Relaxed structures: P63/mmc Co(0001) on Fd-3m Si(111)

7 cells of Co(0001) on 3 of Si(111), with [5-4-10] along [1-21]; the film is strained by +1.9% and +1.9% in the plane and −2.1% along its normal. The learned potential PET-MAD placed the film on the substrate, for up to three pairs of terminations. DFT then relaxed up to 6 Å on each side of the interface, with the rest of the substrate held and the rest of the film rigid, and the same atoms of each slab alone.

The interface (Co42H3Si48), relaxed in r2SCAN+rVV10:
93
Lattice="0 6.6516 0 -5.7604 -3.3258 0 0 0 50.4" pbc="T T F"
H -3.829 0.006 7.332
H -5.749 3.332 7.332
H -1.909 3.332 7.332
Si -3.832 0.004 8.826
Si -5.752 3.33 8.826
Si -1.911 3.33 8.826
Si -5.753 1.111 9.582
Si -1.913 1.111 9.582
Si -3.833 4.437 9.582
Si -5.751 1.112 11.931
Si -1.911 1.112 11.931
Si -3.831 4.438 11.931
Si -5.751 -1.106 12.71
Si -3.831 2.22 12.71
Si -1.911 5.546 12.71
Si -1.92 -1.109 15.057
Si -3.84 2.217 15.057
Si 0 2.217 15.057
Si -3.84 0 15.841
Si 0 0 15.841
Si -1.92 3.326 15.841
Si -3.84 0 18.193
Si 0 0 18.193
Si -1.92 3.326 18.193
Si -3.84 -2.217 18.977
Si -1.92 1.109 18.977
Si 0 4.434 18.977
Si -3.84 -2.217 21.328
Si -1.92 1.109 21.328
Si 0 4.434 21.328
Si -1.92 -1.109 22.112
Si -3.84 2.217 22.112
Si 0 2.217 22.112
Si -1.92 -1.109 24.464
Si -3.84 2.217 24.464
Si 0 2.217 24.464
Si -3.84 0 25.248
Si 0 0 25.248
Si -1.92 3.326 25.248
Si -3.886 0.06 27.603
Si -1.851 3.33 27.603
Si -0.036 6.584 27.603
Si -3.845 -2.218 28.096
Si -1.924 1.107 28.355
Si -0.004 4.433 28.625
Si -3.846 4.428 30.36
Si -1.925 1.102 30.728
Si -0.005 4.428 31.218
Si -5.658 -1.311 31.429
Si -2.149 -1.11 31.428
Si -3.729 2.403 31.429
Co -3.845 4.427 32.982
Co -2.992 0.153 33.306
Co -0.571 0.651 33.306
Co -2.212 2.496 33.305
Co -5.485 -0.268 33.386
Co -4.72 2.028 33.385
Co -1.332 4.868 33.386
Co -4.093 -0.833 35.195
Co -1.646 -0.321 35.242
Co -3.3 1.57 35.242
Co -0.836 2.058 35.242
Co -4.93 3.519 35.195
Co -2.519 3.944 35.194
Co -0.007 4.429 35.331
Co -5.487 -0.337 37.262
Co -3.035 0.152 37.25
Co -0.557 0.617 37.251
Co -4.669 2.064 37.261
Co -2.199 2.531 37.251
Co -3.851 4.426 37.272
Co -1.397 4.897 37.261
Co -4.123 -0.8 39.21
Co -1.654 -0.325 39.21
Co -3.3 1.575 39.21
Co -0.831 2.051 39.21
Co -4.946 3.476 39.21
Co -2.477 3.951 39.21
Co -0.008 4.426 39.21
Co -5.495 -0.325 41.169
Co -3.026 0.15 41.169
Co -0.557 0.625 41.169
Co -4.672 2.051 41.169
Co -2.203 2.526 41.169
Co -3.849 4.426 41.169
Co -1.38 4.901 41.169
Co -4.123 -0.8 43.127
Co -1.654 -0.325 43.127
Co -3.3 1.575 43.127
Co -0.831 2.051 43.127
Co -4.946 3.476 43.127
Co -2.477 3.951 43.127
Co -0.008 4.426 43.127

The strained slab of P63/mmc Co(0001) alone (Co42), relaxed in r2SCAN+rVV10:
42
Lattice="0 6.6516 0 -5.7604 -3.3258 0 0 0 23.04" pbc="T T F"
Co -5.498 -0.325 6.623
Co -3.03 0.15 6.623
Co -0.561 0.625 6.623
Co -4.676 2.051 6.623
Co -2.207 2.526 6.623
Co -3.853 4.426 6.623
Co -1.384 4.902 6.623
Co -4.121 -0.801 8.52
Co -1.652 -0.325 8.52
Co -3.298 1.575 8.52
Co -0.829 2.05 8.52
Co -4.944 3.476 8.52
Co -2.475 3.951 8.52
Co -0.006 4.426 8.52
Co -5.501 -0.326 10.556
Co -3.032 0.149 10.556
Co -0.563 0.624 10.556
Co -4.678 2.049 10.556
Co -2.209 2.525 10.556
Co -3.855 4.425 10.556
Co -1.386 4.9 10.556
Co -4.123 -0.8 12.499
Co -1.654 -0.325 12.499
Co -3.3 1.575 12.499
Co -0.831 2.051 12.499
Co -4.946 3.476 12.499
Co -2.477 3.951 12.499
Co -0.008 4.426 12.499
Co -5.494 -0.325 14.458
Co -3.025 0.15 14.458
Co -0.557 0.625 14.458
Co -4.671 2.051 14.458
Co -2.203 2.526 14.458
Co -3.848 4.426 14.458
Co -1.38 4.901 14.458
Co -4.123 -0.8 16.417
Co -1.654 -0.325 16.417
Co -3.3 1.575 16.417
Co -0.831 2.051 16.417
Co -4.946 3.476 16.417
Co -2.477 3.951 16.417
Co -0.008 4.426 16.417
